Relaxed surfaces of Mg2V2O7 (P21/c)

Miller indices refer to the conventional cell with roughly a = 6.6 Å, b = 8.4 Å, c = 9.5 Å, beta = 100.6°. A slab's termination, or an adsorbate's site, needn't be the most stable one. Unless it was free, the lattice is the bulk crystal's, which may come from another functional.

A (010) slab with OH added as an adsorbate (1 H, 8 Mg, 29 O and 8 V atoms, net moment 1 μB), relaxed in r2SCAN with the first 32 atoms held:
46
Lattice="6.6019 0 0 1.7567 9.2927 0 0 0 24.9988" pbc="T T F"
O 2.654 3.427 5.674
V 2.981 3.479 7.221
O 4.684 3.6 7.56
O 2.83 1.759 7.986
O 6.095 6.413 8.001
O 7.032 8.982 7.992
O 1.842 4.476 8.07
Mg 6.385 4.416 8.151
Mg 4.932 1.615 8.285
O 6.78 2.315 8.541
V 6.799 7.611 8.899
V 1.601 1.809 9.291
O 1.668 7.021 9.595
O 1.384 0.34 10.102
Mg 1.931 5.014 10.087
O 4.656 1.467 10.241
O 6.503 4.658 10.201
O 3.905 5.539 10.192
Mg 3.53 7.593 10.166
O 5.586 8.142 10.23
O 2.126 2.98 10.411
V 5.15 4.929 11.194
V 4.271 0.283 11.305
O 3.005 7.626 12.088
O 5.625 0.012 12.297
O 3.026 0.893 12.307
Mg 2.651 2.947 12.333
O 4.708 3.496 12.269
O 5.534 6.113 12.258
Mg 1.052 0.367 12.412
O 2.263 4.986 12.396
O 0.79 2.375 12.904
V 2.479 6.46 13.221
V 5.912 2.943 13.6
O 7.638 6.96 13.973
Mg 5.772 6.239 14.222
Mg 7.232 9.003 14.306
O 2.73 9.084 14.441
O 5.231 1.718 14.493
O 6.131 4.304 14.52
O 3.722 6.438 14.465
O 5.516 8.193 14.947
V 3.868 8.321 15.456
O 3.245 7.142 16.586
O 2.18 0.18 16.826
H 4.441 9.239 17.614

A (010) slab (8 Mg, 28 O and 8 V atoms), relaxed in HSE06+D4 with the first 32 atoms held:
44
Lattice="6.6019 0 0 1.7567 9.2927 0 0 0 24.9988" pbc="T T F"
O 2.654 3.427 5.674
V 2.981 3.479 7.221
O 4.684 3.6 7.56
O 2.83 1.759 7.986
O 6.095 6.413 8.001
O 7.032 8.982 7.992
O 1.842 4.476 8.07
Mg 6.385 4.416 8.151
Mg 4.932 1.615 8.285
O 6.78 2.315 8.541
V 6.799 7.611 8.899
V 1.601 1.809 9.291
O 1.668 7.021 9.595
O 1.384 0.34 10.102
Mg 1.931 5.014 10.087
O 4.656 1.467 10.241
O 6.503 4.658 10.201
O 3.905 5.539 10.192
Mg 3.53 7.593 10.166
O 5.586 8.142 10.23
O 2.126 2.98 10.411
V 5.15 4.929 11.194
V 4.271 0.283 11.305
O 3.005 7.626 12.088
O 5.625 0.012 12.297
O 3.026 0.893 12.307
Mg 2.651 2.947 12.333
O 4.708 3.496 12.269
O 5.534 6.113 12.258
Mg 1.052 0.367 12.412
O 2.263 4.986 12.396
O 0.79 2.375 12.904
V 2.48 6.453 13.187
V 5.928 2.963 13.589
O 7.672 6.945 13.933
Mg 5.821 6.256 14.199
Mg 7.267 9.064 14.334
O 2.725 9.114 14.42
O 5.233 1.775 14.479
O 6.153 4.325 14.482
O 3.705 6.416 14.482
O 5.564 8.24 14.897
V 3.871 8.125 15.244
O 3.562 8.064 16.777

A (010) slab with OH added as an adsorbate (1 H, 8 Mg, 29 O and 8 V atoms, net moment 1 μB), relaxed in HSE06+D4 with the first 32 atoms held:
46
Lattice="6.6019 0 0 1.7567 9.2927 0 0 0 24.9988" pbc="T T F"
O 2.654 3.427 5.674
V 2.981 3.479 7.221
O 4.684 3.6 7.56
O 2.83 1.759 7.986
O 6.095 6.413 8.001
O 7.032 8.982 7.992
O 1.842 4.476 8.07
Mg 6.385 4.416 8.151
Mg 4.932 1.615 8.285
O 6.78 2.315 8.541
V 6.799 7.611 8.899
V 1.601 1.809 9.291
O 1.668 7.021 9.595
O 1.384 0.34 10.102
Mg 1.931 5.014 10.087
O 4.656 1.467 10.241
O 6.503 4.658 10.201
O 3.905 5.539 10.192
Mg 3.53 7.593 10.166
O 5.586 8.142 10.23
O 2.126 2.98 10.411
V 5.15 4.929 11.194
V 4.271 0.283 11.305
O 3.005 7.626 12.088
O 5.625 0.012 12.297
O 3.026 0.893 12.307
Mg 2.651 2.947 12.333
O 4.708 3.496 12.269
O 5.534 6.113 12.258
Mg 1.052 0.367 12.412
O 2.263 4.986 12.396
O 0.79 2.375 12.904
V 2.478 6.459 13.201
V 5.918 2.938 13.589
O 7.647 6.951 13.945
Mg 5.776 6.229 14.203
Mg 7.23 8.996 14.29
O 3.711 6.45 14.439
O 2.739 9.066 14.431
O 5.247 1.72 14.469
O 6.127 4.29 14.497
O 5.508 8.185 14.906
V 3.872 8.29 15.41
O 3.268 7.147 16.597
O 2.19 0.129 16.784
H 4.397 9.164 17.594
